Relaxed surfaces of Zr3O (P321)

Miller indices refer to the conventional cell with roughly a = 5.6 Å, c = 23.6 Å. A slab's termination, or an adsorbate's site, needn't be the most stable one. Unless it was free, the lattice is the bulk crystal's, which may come from another functional.

A (0001) slab (18 O and 54 Zr atoms), relaxed in r2SCAN:
72
Lattice="5.6145 0 0 0 9.7246 0 0 0 38.7763" pbc="T T F"
O 0.066 3.278 8.013
O 2.736 8.061 8.01
O 5.613 9.712 7.975
Zr 4.76 1.656 8.889
Zr 4.592 8.163 8.891
Zr 1.861 3.275 9.049
Zr 4.719 4.823 9.031
Zr 1.816 9.655 8.965
Zr 1.897 6.482 9.073
Zr 3.739 0.031 11.488
Zr 0.952 1.633 11.511
Zr 3.747 3.219 11.518
Zr 3.774 6.495 11.509
Zr 0.929 8.074 11.503
Zr 0.913 4.856 11.554
O 2.806 1.621 12.85
O 0.004 6.481 12.863
Zr 1.86 0.044 14.172
Zr 4.652 1.588 14.169
Zr 1.92 3.227 14.19
Zr 4.664 4.907 14.195
Zr 1.841 6.451 14.198
Zr 4.723 8.098 14.174
O 0.001 0.001 15.461
O 2.808 4.861 15.476
Zr 0.887 1.618 16.77
Zr 3.769 3.279 16.777
Zr 0.964 4.821 16.781
Zr 3.7 6.486 16.776
Zr 0.958 8.146 16.768
Zr 3.764 9.686 16.764
O 0.001 3.24 18.078
O 2.806 8.105 18.075
Zr 1.917 0 19.385
Zr 4.656 1.66 19.388
Zr 1.849 3.202 19.388
Zr 4.724 4.863 19.391
Zr 1.85 6.523 19.389
Zr 4.657 8.064 19.388
O 2.809 1.622 20.698
O 5.614 6.482 20.702
Zr 3.771 0.042 21.995
Zr 0.962 1.583 22
Zr 3.695 3.244 22.006
Zr 0.957 4.901 22.012
Zr 3.765 6.441 22.008
Zr 0.892 8.101 22
O 0.001 0.001 23.3
O 2.808 4.861 23.316
Zr 4.728 1.635 24.587
Zr 1.845 3.274 24.607
Zr 4.667 4.819 24.604
Zr 1.916 6.488 24.602
Zr 4.648 8.136 24.579
Zr 1.856 9.68 24.581
O 5.613 3.241 25.926
O 2.811 8.105 25.913
Zr 3.72 0.006 27.222
Zr 0.94 1.644 27.258
Zr 3.76 3.229 27.265
Zr 0.931 4.831 27.289
Zr 3.736 6.513 27.273
Zr 0.967 8.092 27.267
Zr 1.912 0.04 29.746
Zr 4.669 1.587 29.727
Zr 4.705 8.105 29.703
Zr 4.623 4.932 29.811
Zr 1.953 3.206 29.888
Zr 1.784 6.424 29.886
O 2.874 1.584 30.763
O 2.805 4.875 30.801
O 5.543 6.526 30.767

A (11-24) slab (45 O and 135 Zr atoms), relaxed in r2SCAN with the first 63 atoms held:
180
Lattice="9.7246 0 0 0 26.2946 0 0 0 27.486" pbc="T T F"
Zr 0 7.532 11.519
Zr 8.106 10.329 11.702
Zr 1.584 1.644 11.761
Zr 4.903 1.641 11.768
Zr 8.1 1.614 11.825
O 8.104 5.971 11.763
Zr 1.581 10.301 11.762
Zr 4.9 10.3 11.764
Zr 6.481 4.415 12.014
O 6.483 0.039 12.066
Zr 3.281 4.387 12.073
Zr 9.687 4.386 12.076
Zr 3.246 22.066 12.118
Zr 6.483 22.063 12.125
Zr 9.72 22.066 12.118
O 1.621 20.294 12.319
O 4.862 20.3 12.322
O 8.104 20.307 12.325
Zr 4.882 24.747 12.334
Zr 8.081 24.744 12.341
Zr 1.625 24.73 12.371
O 3.242 14.267 12.577
O 1.621 8.335 12.88
O 0 2.409 13.185
Zr 1.616 18.137 13.367
Zr 4.867 18.137 13.367
Zr 8.104 18.134 13.374
Zr 3.278 12.285 13.682
Zr 6.487 12.254 13.745
Zr 9.684 12.281 13.688
Zr 1.662 6.364 13.992
Zr 8.063 6.364 13.992
O 4.862 10.699 13.996
Zr 1.644 15.065 13.979
Zr 4.843 15.068 13.973
Zr 8.1 15.051 14.009
Zr 4.862 6.334 14.057
Zr 3.243 9.13 14.241
Zr 0.041 0.442 14.306
Zr 6.447 0.445 14.299
O 3.242 4.772 14.302
Zr 0.038 9.101 14.303
Zr 6.443 9.102 14.3
Zr 3.237 0.415 14.363
Zr 1.619 3.216 14.552
Zr 4.824 3.187 14.614
Zr 8.144 3.188 14.612
O 1.621 25.135 14.605
Zr 1.621 20.864 14.663
Zr 4.858 20.867 14.656
Zr 8.109 20.867 14.656
O 0 19.102 14.86
O 3.242 19.108 14.863
O 6.483 19.095 14.857
Zr 0.019 23.548 14.873
Zr 3.218 23.545 14.879
Zr 6.487 23.531 14.909
O 8.104 13.068 15.115
O 6.483 7.136 15.418
O 4.862 1.21 15.724
Zr 0.005 16.939 15.905
Zr 3.242 16.935 15.913
Zr 6.478 16.939 15.905
O 3.26 16.661 7.779
O 1.644 10.761 8.031
O 0.006 4.822 8.361
Zr 8.105 20.501 8.475
Zr 1.63 20.579 8.482
Zr 4.883 20.579 8.476
Zr 4.91 17.643 8.649
O 4.979 13.124 8.726
Zr 6.592 14.661 8.747
Zr 3.511 14.834 8.658
Zr 1.685 17.626 8.732
Zr 0.076 14.705 8.794
Zr 1.847 8.903 8.915
Zr 8.161 17.487 8.875
O 3.324 7.187 9.039
Zr 3.286 11.622 8.995
Zr 4.921 8.752 9.06
Zr 8.205 8.794 9.127
Zr 0.156 2.947 9.2
Zr 0.093 11.513 9.189
Zr 1.637 5.681 9.336
Zr 6.425 11.52 9.262
O 1.63 1.266 9.359
Zr 3.256 2.821 9.378
Zr 6.538 2.863 9.405
Zr 8.179 5.588 9.519
Zr 4.783 5.587 9.561
Zr 8.104 23.166 9.638
Zr 1.624 23.212 9.659
Zr 4.872 23.201 9.673
Zr 6.472 25.991 9.848
O 3.242 21.423 9.945
O 6.519 21.432 9.947
O 9.718 21.43 9.945
Zr 0.05 26.031 9.911
Zr 3.199 26.002 9.889
O 8.137 15.523 10.023
O 6.484 9.567 10.336
O 4.848 3.638 10.649
Zr 3.27 19.31 10.85
Zr 0.02 19.334 10.883
Zr 6.496 19.332 10.877
Zr 1.649 13.448 11.128
Zr 4.863 13.458 11.16
Zr 8.171 13.51 11.156
Zr 6.441 16.307 11.322
Zr 3.23 7.546 11.445
O 0.005 11.904 11.437
Zr 9.7 16.31 11.401
Zr 6.528 7.568 11.461
Zr 3.222 16.259 11.479
Zr 4.802 11.049 16.222
Zr 8.149 11.08 16.221
Zr 1.626 11.042 16.303
Zr 3.185 5.135 16.539
Zr 6.53 5.156 16.536
O 9.717 9.486 16.548
Zr 0.003 5.125 16.635
Zr 3.254 13.837 16.551
Zr 6.537 13.798 16.603
Zr 9.712 13.812 16.583
Zr 8.108 7.893 16.804
Zr 1.569 25.535 16.832
Zr 4.907 25.548 16.848
O 8.093 3.57 16.865
Zr 1.587 7.893 16.87
Zr 4.902 7.857 16.862
Zr 8.11 25.525 16.944
Zr 6.493 1.982 17.116
Zr 3.241 19.738 17.114
Zr 6.494 19.733 17.122
Zr 9.717 19.729 17.11
Zr 3.29 1.965 17.176
Zr 9.699 1.996 17.181
O 6.471 23.976 17.157
O 1.627 17.958 17.375
O 4.86 17.962 17.362
O 8.11 17.958 17.37
Zr 1.62 22.395 17.457
Zr 4.888 22.382 17.484
Zr 8.097 22.41 17.488
O 3.259 11.821 17.647
O 1.635 5.901 17.981
O 0.024 0.003 18.279
Zr 1.634 15.798 18.496
Zr 4.862 15.79 18.503
Zr 8.113 15.779 18.49
Zr 3.332 9.834 18.734
Zr 6.428 9.831 18.703
Zr 9.701 9.86 18.761
Zr 8.143 12.524 18.945
Zr 4.811 3.959 19.031
Zr 1.649 12.555 18.963
Zr 4.861 12.558 18.973
Zr 1.704 3.934 19.064
Zr 8.111 3.961 19.087
Zr 6.497 6.675 19.243
Zr 0.005 6.643 19.334
Zr 3.24 6.689 19.263
O 4.847 8.242 19.258
Zr 3.197 24.385 19.328
Zr 0.113 24.347 19.371
Zr 6.499 24.391 19.387
O 6.473 16.941 19.52
O 0.022 16.966 19.513
O 3.245 16.976 19.504
Zr 1.628 0.791 19.567
Zr 4.894 0.797 19.553
Zr 8.129 0.751 19.643
O 3.238 2.346 19.573
Zr 1.63 18.544 19.568
Zr 4.862 18.518 19.557
Zr 8.106 18.467 19.567
Zr 0.021 21.16 19.849
Zr 6.511 21.132 19.887
Zr 3.236 21.21 19.877
O 1.616 22.767 19.865

A (11-25) slab (45 O and 135 Zr atoms), relaxed in r2SCAN with the first 58 atoms held:
180
Lattice="9.7246 0 0 4.8623 27.6104 0 0 0 26.8435" pbc="T T F"
Zr 3.237 15.093 11.416
Zr 6.506 15.109 11.387
Zr 9.705 15.113 11.381
O 9.725 1.152 11.851
O 1.621 7.082 12.091
O 3.242 13.016 12.335
O 4.862 19.048 12.635
O 11.345 19.042 12.632
O 8.104 19.054 12.639
Zr 6.483 20.82 12.602
Zr 9.72 20.825 12.595
Zr 12.971 20.825 12.595
Zr 4.903 26.702 12.786
Zr 8.1 26.669 12.84
Zr 11.309 26.705 12.779
O 6.483 25.079 12.936
Zr 1.662 5.017 13.018
Zr 8.063 5.017 13.018
Zr 4.862 4.98 13.079
Zr 4.882 23.474 13.057
Zr 8.081 23.47 13.063
Zr 11.349 23.453 13.092
O 3.242 3.403 13.18
Zr 1.619 1.831 13.286
Zr 4.824 1.796 13.345
Zr 8.144 1.797 13.342
Zr 3.278 10.941 13.253
Zr 6.487 10.905 13.313
Zr 9.684 10.937 13.259
O 4.862 9.333 13.42
Zr 3.243 7.748 13.519
Zr 4.867 16.798 13.477
Zr 8.104 16.794 13.484
Zr 11.341 16.798 13.477
Zr 6.443 7.715 13.576
Zr 9.763 7.713 13.579
Zr 4.843 13.686 13.798
Zr 8.1 13.665 13.833
Zr 11.369 13.682 13.805
O 9.725 27.335 14.268
O 6.483 5.654 14.509
O 8.104 11.589 14.752
O 6.483 17.614 15.049
Zr 4.858 19.398 15.012
Zr 8.109 19.397 15.012
Zr 11.345 19.393 15.019
O 3.242 17.627 15.056
O 9.725 17.62 15.053
Zr 6.447 25.278 15.197
Zr 9.765 25.274 15.203
Zr 12.962 25.242 15.258
Zr 3.2 3.59 15.435
Zr 6.524 3.59 15.435
O 11.345 23.652 15.353
Zr 9.725 3.553 15.497
Zr 6.487 22.026 15.509
Zr 9.744 22.047 15.474
Zr 12.943 22.043 15.48
O 3.209 15.778 7.794
Zr 9.728 23.07 7.825
O 1.626 0.34 7.909
Zr 12.973 23.43 7.941
Zr 6.458 23.461 7.919
Zr 6.484 1.965 8.01
O 7.946 21.913 8.032
O 11.494 21.885 8.034
O 4.855 21.951 8.038
Zr 3.238 1.874 8.062
Zr 9.71 1.933 8.082
O 3.255 6.283 8.157
Zr 8.091 7.918 8.247
Zr 11.353 26.247 8.231
Zr 4.854 7.848 8.308
Zr 1.606 7.856 8.315
Zr 4.931 26.313 8.284
Zr 8.042 26.279 8.308
O 4.875 12.196 8.396
Zr 3.348 13.831 8.373
Zr 4.772 4.642 8.518
Zr 8.094 4.633 8.493
Zr 1.673 4.626 8.553
Zr 6.48 13.772 8.594
Zr 9.725 13.776 8.568
Zr 9.719 10.549 8.733
Zr 8.189 19.775 8.651
Zr 11.158 19.771 8.677
Zr 3.28 10.551 8.804
Zr 6.389 10.578 8.759
Zr 4.851 16.63 8.778
Zr 11.337 16.614 8.826
Zr 4.917 19.825 8.756
Zr 8.123 16.52 8.968
O 4.843 2.571 9.407
O 6.46 8.525 9.657
O 8.09 14.476 9.915
Zr 4.891 0.469 10.315
Zr 1.556 0.553 10.318
O 9.696 20.431 10.314
O 6.458 20.468 10.283
O 13.032 20.468 10.289
Zr 4.865 22.242 10.306
Zr 8.084 22.208 10.294
Zr 11.367 22.187 10.308
Zr 8.085 0.496 10.383
Zr 9.761 24.858 10.505
O 11.341 26.482 10.499
Zr 6.511 6.436 10.569
Zr 9.712 6.444 10.629
Zr 3.189 6.463 10.575
Zr 12.963 24.93 10.628
O 8.106 4.829 10.739
Zr 6.485 24.943 10.656
Zr 6.475 3.24 10.826
Zr 4.818 12.347 10.826
Zr 8.135 12.356 10.82
Zr 3.299 3.215 10.913
Zr 9.672 3.219 10.919
Zr 11.331 12.354 10.856
O 9.735 10.753 10.989
Zr 3.234 18.228 10.964
Zr 6.48 18.231 11.05
Zr 8.1 9.178 11.072
Zr 9.725 18.23 11.068
Zr 11.3 9.145 11.16
Zr 4.919 9.151 11.165
O 8.104 1.98 15.616
Zr 4.794 9.511 15.676
Zr 8.148 9.517 15.666
Zr 11.353 9.49 15.746
Zr 3.259 0.385 15.775
Zr 6.47 0.407 15.781
Zr 9.676 0.368 15.76
O 9.714 7.918 15.841
Zr 3.243 15.419 15.828
Zr 6.475 15.386 15.819
Zr 9.737 15.386 15.811
Zr 1.589 6.314 16.014
Zr 4.896 6.307 16.011
Zr 8.122 6.305 15.98
Zr 3.248 12.265 16.219
Zr 6.545 12.187 16.307
Zr 9.693 12.209 16.29
O 4.859 25.869 16.68
O 1.639 4.207 16.926
O 3.251 10.181 17.159
O 8.104 16.141 17.289
O 4.91 16.194 17.301
O 11.288 16.158 17.317
Zr 9.695 17.911 17.336
Zr 6.48 17.95 17.346
Zr 3.221 17.887 17.365
Zr 4.946 23.817 17.569
Zr 11.263 23.831 17.628
Zr 1.699 2.167 17.828
Zr 11.312 20.496 17.822
Zr 4.788 20.57 17.806
Zr 8.073 23.733 17.753
Zr 8.028 2.177 17.886
Zr 7.994 20.523 17.857
O 6.408 22.162 17.924
Zr 6.428 8.109 18.013
Zr 12.888 26.532 17.978
Zr 6.419 26.572 18.029
Zr 4.838 2.064 18.054
Zr 3.325 8.121 18.072
Zr 9.719 8.147 18.09
Zr 8.102 14.121 18.136
Zr 11.397 14.149 18.141
Zr 4.823 14.153 18.132
O 3.156 0.519 18.212
Zr 9.69 4.882 18.247
Zr 9.503 26.423 18.175
Zr 3.223 4.914 18.271
Zr 6.321 4.802 18.445
O 4.828 6.484 18.44
Zr 8.133 10.796 18.516
Zr 11.385 10.832 18.543
Zr 4.835 10.847 18.553
O 9.707 24.462 18.835
O 6.473 2.849 19.09

A (10-10) slab (27 O and 81 Zr atoms), relaxed in r2SCAN:
108
Lattice="5.6145 0 0 0 23.7763 0 0 0 28.0488" pbc="T T F"
Zr 3.977 4.129 7.521
O 0.056 5.341 7.626
Zr 1.725 6.62 7.622
Zr 3.867 9.303 7.611
Zr 1.699 11.896 7.611
O 0.003 13.186 7.562
Zr 3.967 14.48 7.606
Zr 1.738 1.373 7.699
Zr 1.785 17.185 7.653
Zr 3.957 19.659 7.674
Zr 1.705 22.223 7.753
O 0.169 23.751 8.082
Zr 1.104 3.956 9.004
O 2.744 7.991 9.027
Zr 1.055 14.513 9.013
O 2.914 15.822 9.028
Zr 4.624 6.691 9.053
Zr 4.661 11.883 9.108
Zr 4.649 1.538 9.154
Zr 0.878 9.285 9.164
Zr 4.77 17.1 9.227
Zr 0.941 19.725 9.197
Zr 4.624 22.255 9.186
O 2.713 23.756 9.205
Zr 1.884 6.665 10.732
Zr 3.709 9.28 10.703
Zr 3.729 14.459 10.74
Zr 1.905 17.082 10.744
Zr 1.853 1.486 10.848
Zr 3.789 4.055 10.775
O 5.558 10.579 10.772
Zr 1.767 11.889 10.802
O 0.049 18.407 10.842
Zr 3.803 19.711 10.782
O 5.583 0.005 10.887
Zr 1.839 22.261 10.872
O 2.799 5.36 12.348
Zr 4.589 11.868 12.346
Zr 4.673 1.508 12.411
Zr 0.956 4.034 12.351
Zr 4.628 6.711 12.41
Zr 0.858 9.296 12.396
O 2.76 13.19 12.375
Zr 0.94 14.528 12.41
Zr 4.732 17.107 12.42
Zr 0.967 19.733 12.406
Zr 4.657 22.248 12.428
O 2.795 23.768 12.427
Zr 1.84 6.685 13.936
O 5.598 0 14.024
Zr 1.847 1.51 14.021
Zr 3.736 4.051 13.958
O 5.597 7.986 14.009
Zr 1.855 11.888 14.024
Zr 3.742 14.485 13.963
O 5.597 15.79 14.04
Zr 1.847 22.267 14.028
Zr 3.742 9.291 14.085
Zr 1.84 17.091 14.113
Zr 3.736 19.726 14.091
O 2.795 0.008 15.621
Zr 4.657 1.528 15.62
Zr 0.967 4.044 15.642
Zr 4.732 6.669 15.629
Zr 0.94 9.249 15.639
Zr 4.628 17.065 15.639
Zr 4.673 22.269 15.638
O 2.76 10.586 15.674
Zr 4.589 11.909 15.703
Zr 0.858 14.48 15.653
O 2.799 18.416 15.701
Zr 0.956 19.742 15.697
Zr 1.839 1.516 17.176
O 0.049 5.37 17.207
Zr 1.767 11.887 17.246
Zr 1.853 22.29 17.201
O 5.583 23.771 17.162
Zr 3.803 4.065 17.267
Zr 1.905 6.694 17.305
Zr 3.729 9.317 17.308
O 5.558 13.197 17.277
Zr 3.709 14.496 17.346
Zr 1.884 17.111 17.317
Zr 3.789 19.721 17.274
O 2.713 0.02 18.844
Zr 4.77 6.677 18.822
Zr 4.624 1.522 18.862
Zr 0.941 4.051 18.851
Zr 4.661 11.893 18.941
Zr 0.878 14.491 18.885
Zr 4.649 22.239 18.895
O 2.914 7.954 19.021
Zr 1.055 9.263 19.035
O 2.744 15.786 19.022
Zr 4.624 17.086 18.996
Zr 1.104 19.82 19.045
O 0.169 0.026 19.967
Zr 1.705 1.553 20.296
Zr 3.957 4.117 20.375
Zr 1.785 6.591 20.396
Zr 3.967 9.297 20.443
Zr 1.699 11.88 20.438
Zr 3.867 14.473 20.437
Zr 1.725 17.157 20.427
O 0.056 18.435 20.423
Zr 1.738 22.403 20.35
O 0.003 10.59 20.487
Zr 3.977 19.648 20.528

A (11-24) slab (45 O and 135 Zr atoms), relaxed in r2SCAN with the first 59 atoms held:
180
Lattice="9.7246 0 0 0 26.2946 0 0 0 27.5108" pbc="T T F"
O 0 19.102 11.532
O 3.242 19.108 11.535
O 6.483 19.095 11.529
Zr 0.019 23.548 11.544
Zr 3.218 23.545 11.551
Zr 6.487 23.531 11.581
O 8.104 13.068 11.787
O 6.483 7.136 12.09
O 4.862 1.21 12.396
Zr 0.005 16.939 12.577
Zr 3.242 16.935 12.584
Zr 6.478 16.939 12.577
Zr 4.822 11.083 12.898
Zr 8.14 11.086 12.892
Zr 1.625 11.056 12.955
Zr 3.2 5.165 13.202
Zr 6.524 5.165 13.202
O 0 9.5 13.206
Zr 3.237 13.852 13.219
Zr 6.506 13.867 13.189
Zr 9.705 13.87 13.183
Zr 0 5.135 13.267
O 8.104 3.574 13.512
Zr 1.581 7.903 13.51
Zr 4.9 7.902 13.513
Zr 8.106 7.931 13.451
Zr 1.584 25.541 13.509
Zr 4.903 25.538 13.516
Zr 8.1 25.511 13.573
Zr 3.281 1.989 13.822
Zr 6.481 2.018 13.762
Zr 9.687 1.988 13.825
O 6.483 23.936 13.815
Zr 3.246 19.668 13.866
Zr 6.483 19.665 13.873
Zr 9.72 19.669 13.866
O 1.621 17.896 14.067
O 4.862 17.903 14.07
O 8.104 17.909 14.073
Zr 1.625 22.332 14.119
Zr 4.882 22.349 14.083
Zr 8.081 22.346 14.089
O 3.242 11.869 14.325
O 1.621 5.937 14.628
O 0 0.011 14.934
Zr 1.616 15.74 15.115
Zr 4.867 15.74 15.115
Zr 8.104 15.736 15.123
Zr 3.278 9.887 15.43
Zr 9.684 9.884 15.437
Zr 6.487 9.857 15.494
Zr 1.662 3.966 15.741
Zr 8.063 3.966 15.741
O 4.862 8.301 15.745
Zr 1.644 12.668 15.727
Zr 4.843 12.671 15.721
Zr 4.862 3.936 15.806
Zr 8.1 12.654 15.758
Zr 3.243 6.732 15.989
Zr 3.233 19.343 7.709
Zr 6.495 19.322 7.707
Zr 9.721 19.281 7.7
O 0.025 11.92 7.938
Zr 4.855 13.529 7.884
Zr 8.114 13.496 7.937
Zr 1.623 13.483 7.961
Zr 3.227 16.277 8.109
O 8.117 6.012 8.243
Zr 3.233 7.641 8.174
Zr 9.715 7.584 8.248
Zr 6.487 16.331 8.161
Zr 9.672 16.287 8.151
Zr 6.472 7.591 8.263
Zr 1.534 10.334 8.448
Zr 4.859 10.308 8.418
Zr 1.627 1.722 8.493
Zr 8.158 10.318 8.455
O 6.483 0.109 8.559
Zr 8.11 1.642 8.559
Zr 4.857 1.698 8.588
Zr 3.232 4.403 8.729
Zr 6.539 4.402 8.782
Zr 9.641 4.417 8.755
Zr 0.011 21.956 8.915
Zr 3.243 21.965 8.921
Zr 6.486 21.991 8.899
Zr 1.606 24.799 9.06
Zr 4.922 24.836 9.099
Zr 8.062 24.822 9.095
O 3.224 14.295 9.227
O 1.645 20.225 9.181
O 4.85 20.23 9.179
O 8.101 20.237 9.172
O 1.601 8.37 9.53
O 9.713 2.444 9.84
Zr 1.623 18.123 10.091
Zr 4.858 18.128 10.094
Zr 8.108 18.149 10.122
Zr 3.282 12.292 10.321
Zr 9.678 12.289 10.345
Zr 6.485 12.286 10.377
Zr 1.653 6.379 10.635
Zr 8.06 6.393 10.642
O 4.879 10.705 10.639
Zr 1.639 15.073 10.618
Zr 4.831 15.069 10.592
Zr 8.093 15.051 10.642
Zr 4.853 6.383 10.696
Zr 6.432 0.494 10.946
O 3.25 4.788 10.947
Zr 3.243 9.146 10.873
Zr 0.032 0.45 10.957
Zr 3.23 0.432 11.009
Zr 0.05 9.13 10.973
Zr 6.444 9.113 10.969
Zr 1.621 3.225 11.184
Zr 4.814 3.197 11.285
Zr 8.156 3.209 11.273
O 1.613 25.146 11.282
Zr 1.621 20.825 11.393
Zr 4.863 20.838 11.386
Zr 8.106 20.84 11.382
Zr 6.442 6.703 16.044
O 3.238 2.374 16.068
Zr 0.01 6.722 16.053
Zr 3.251 24.278 16.103
Zr 6.473 24.317 16.063
Zr 0.049 24.375 16.074
Zr 1.608 18.534 16.325
Zr 4.849 18.526 16.325
Zr 8.095 18.545 16.313
Zr 1.608 0.831 16.371
Zr 4.808 0.777 16.351
Zr 8.107 0.812 16.373
O 1.602 22.759 16.381
O 3.228 16.769 16.58
O 6.473 16.759 16.585
O 9.709 16.76 16.565
Zr 3.165 21.158 16.684
Zr 6.402 21.206 16.671
Zr 9.672 21.224 16.74
O 8.12 10.644 16.847
O 6.48 4.706 17.166
O 4.853 25.073 17.461
Zr 3.23 14.567 17.723
Zr 6.48 14.597 17.714
Zr 9.716 14.587 17.722
Zr 8.2 8.691 17.941
Zr 4.787 8.662 17.995
Zr 1.621 8.55 18.146
Zr 0.003 11.42 18.145
Zr 6.452 11.398 18.086
Zr 6.544 2.762 18.248
Zr 3.155 2.76 18.315
Zr 3.19 11.28 18.271
Zr 4.765 5.48 18.384
Zr 8.041 5.531 18.445
Zr 9.691 2.663 18.505
O 9.644 7.08 18.464
Zr 1.392 5.372 18.59
Zr 4.923 23.147 18.572
Zr 1.522 23.175 18.627
O 1.596 15.742 18.729
O 4.857 15.759 18.717
O 8.087 15.762 18.703
Zr 3.135 25.851 18.687
O 7.991 1.17 18.791
Zr 3.213 17.266 18.774
Zr 6.465 17.332 18.779
Zr 9.697 17.301 18.76
Zr 8.043 23.082 18.777
Zr 6.391 25.907 18.755
Zr 9.477 25.778 18.927
Zr 1.556 19.916 19.09
Zr 7.964 19.946 19.086
Zr 4.771 19.963 19.059
O 6.373 21.549 19.092
O 3.214 9.407 19.154
O 1.605 3.515 19.473
O 9.692 23.903 19.781

A (11-25) slab (45 O and 135 Zr atoms), relaxed in r2SCAN with the first 57 atoms held:
180
Lattice="9.7246 0 0 4.8623 27.6104 0 0 0 26.8467" pbc="T T F"
Zr 8.106 9.175 11.346
Zr 3.242 18.221 11.311
Zr 6.478 18.225 11.304
Zr 9.729 18.225 11.304
Zr 4.9 9.14 11.405
Zr 11.306 9.142 11.402
Zr 6.506 15.109 11.631
Zr 9.705 15.113 11.625
Zr 3.237 15.093 11.659
O 9.725 1.152 12.094
O 1.621 7.082 12.335
O 3.242 13.016 12.579
Zr 6.483 20.82 12.845
Zr 9.72 20.825 12.838
Zr 12.971 20.825 12.838
O 4.862 19.048 12.879
O 11.345 19.042 12.876
O 8.104 19.054 12.883
Zr 4.903 26.702 13.029
Zr 11.309 26.705 13.023
Zr 8.1 26.669 13.084
O 6.483 25.079 13.18
Zr 1.662 5.017 13.262
Zr 4.862 4.98 13.323
Zr 8.063 5.017 13.262
Zr 4.882 23.474 13.301
Zr 8.081 23.47 13.307
Zr 11.349 23.453 13.335
O 3.242 3.403 13.423
Zr 1.619 1.831 13.53
Zr 3.278 10.941 13.496
Zr 9.684 10.937 13.503
Zr 4.824 1.796 13.589
Zr 8.144 1.797 13.586
Zr 6.487 10.905 13.557
O 4.862 9.333 13.664
Zr 4.867 16.798 13.721
Zr 8.104 16.794 13.728
Zr 11.341 16.798 13.721
Zr 3.243 7.748 13.763
Zr 6.443 7.715 13.82
Zr 9.763 7.713 13.822
Zr 4.843 13.686 14.042
Zr 11.369 13.682 14.048
Zr 8.1 13.665 14.077
O 9.725 27.335 14.512
O 6.483 5.654 14.752
O 8.104 11.589 14.996
O 3.242 17.627 15.3
O 6.483 17.614 15.293
O 9.725 17.62 15.297
Zr 4.858 19.398 15.256
Zr 8.109 19.397 15.256
Zr 11.345 19.393 15.263
Zr 6.447 25.278 15.441
Zr 9.765 25.274 15.447
Zr 12.962 25.242 15.501
O 11.353 9.875 7.739
O 3.234 15.821 8.013
Zr 9.727 23.3 8.13
O 1.627 0.322 8.153
Zr 6.475 23.426 8.153
Zr 12.971 23.381 8.157
Zr 3.245 1.857 8.307
Zr 9.719 1.912 8.323
Zr 6.486 1.961 8.255
O 4.854 21.93 8.271
O 8.072 21.916 8.28
O 11.379 21.922 8.271
O 3.271 6.248 8.401
Zr 1.777 7.928 8.397
Zr 11.348 26.25 8.476
Zr 4.943 26.288 8.539
Zr 8.055 26.273 8.549
Zr 4.875 7.828 8.572
Zr 8.139 7.863 8.593
O 4.942 12.209 8.633
Zr 8.087 4.611 8.737
Zr 3.444 13.889 8.685
Zr 1.665 4.612 8.807
Zr 4.772 4.618 8.761
Zr 3.274 10.655 8.762
Zr 6.536 13.766 8.836
Zr 9.763 13.784 8.839
Zr 8.105 19.782 8.936
Zr 9.805 10.545 8.954
Zr 6.407 10.573 9.018
Zr 4.867 16.658 9.02
Zr 4.889 19.802 8.971
Zr 11.297 19.78 8.96
Zr 11.383 16.646 9.069
Zr 8.141 16.522 9.206
O 4.845 2.566 9.657
O 6.463 8.529 9.914
O 8.116 14.487 10.162
O 9.719 20.442 10.532
O 6.49 20.46 10.524
O 12.958 20.457 10.534
Zr 4.865 22.228 10.542
Zr 8.093 22.217 10.539
Zr 1.56 0.546 10.567
Zr 4.899 0.484 10.574
Zr 8.092 0.49 10.625
Zr 11.349 22.199 10.551
O 11.346 26.489 10.741
Zr 3.205 6.42 10.829
Zr 6.515 6.423 10.826
Zr 9.75 24.894 10.813
Zr 12.953 24.911 10.85
Zr 9.703 6.431 10.86
Zr 6.493 24.922 10.893
O 8.112 4.817 10.992
Zr 6.476 3.238 11.076
Zr 4.843 12.332 11.077
Zr 11.368 12.327 11.05
Zr 8.161 12.37 11.086
Zr 3.3 3.206 11.16
Zr 9.673 3.214 11.159
O 9.727 10.755 11.225
O 11.342 23.653 15.625
Zr 3.183 3.584 15.682
Zr 6.528 3.592 15.69
Zr 9.729 3.557 15.771
Zr 12.92 22.031 15.78
Zr 6.44 22.052 15.783
Zr 9.711 22.052 15.845
O 8.089 1.986 15.853
Zr 4.796 9.492 15.923
Zr 8.147 9.514 15.908
Zr 3.271 0.376 16.016
Zr 6.498 0.379 15.984
Zr 9.688 0.382 16.023
Zr 11.352 9.48 15.998
O 9.715 7.906 16.097
Zr 3.245 15.418 16.072
Zr 6.477 15.386 16.062
Zr 9.738 15.387 16.055
Zr 8.108 6.295 16.212
Zr 1.587 6.302 16.274
Zr 4.907 6.265 16.265
Zr 9.697 12.207 16.531
Zr 3.25 12.253 16.462
Zr 6.544 12.181 16.553
O 4.873 25.878 16.929
O 1.638 4.216 17.186
O 3.251 10.165 17.408
O 8.107 16.137 17.535
O 4.907 16.189 17.551
O 11.291 16.154 17.565
Zr 3.216 17.889 17.604
Zr 6.47 17.943 17.592
Zr 9.704 17.914 17.579
Zr 4.946 23.829 17.832
Zr 11.268 23.862 17.892
Zr 4.815 2.167 18.039
Zr 8.067 23.766 18.025
Zr 1.704 2.165 18.081
Zr 8.114 2.18 18.11
Zr 7.984 20.54 18.102
Zr 11.316 20.49 18.101
Zr 4.797 20.564 18.071
O 6.404 22.176 18.203
Zr 12.915 26.545 18.246
Zr 3.323 8.091 18.319
Zr 6.419 8.098 18.275
Zr 9.706 8.124 18.338
Zr 6.454 26.578 18.271
O 3.206 0.536 18.444
Zr 4.827 14.144 18.372
Zr 8.104 14.118 18.377
Zr 11.398 14.142 18.381
Zr 3.239 4.893 18.537
Zr 6.486 4.876 18.526
Zr 9.564 26.473 18.459
Zr 9.726 4.83 18.595
O 4.841 6.448 18.685
Zr 4.835 10.829 18.796
Zr 8.145 10.782 18.757
Zr 11.385 10.818 18.792
O 9.709 24.513 19.092
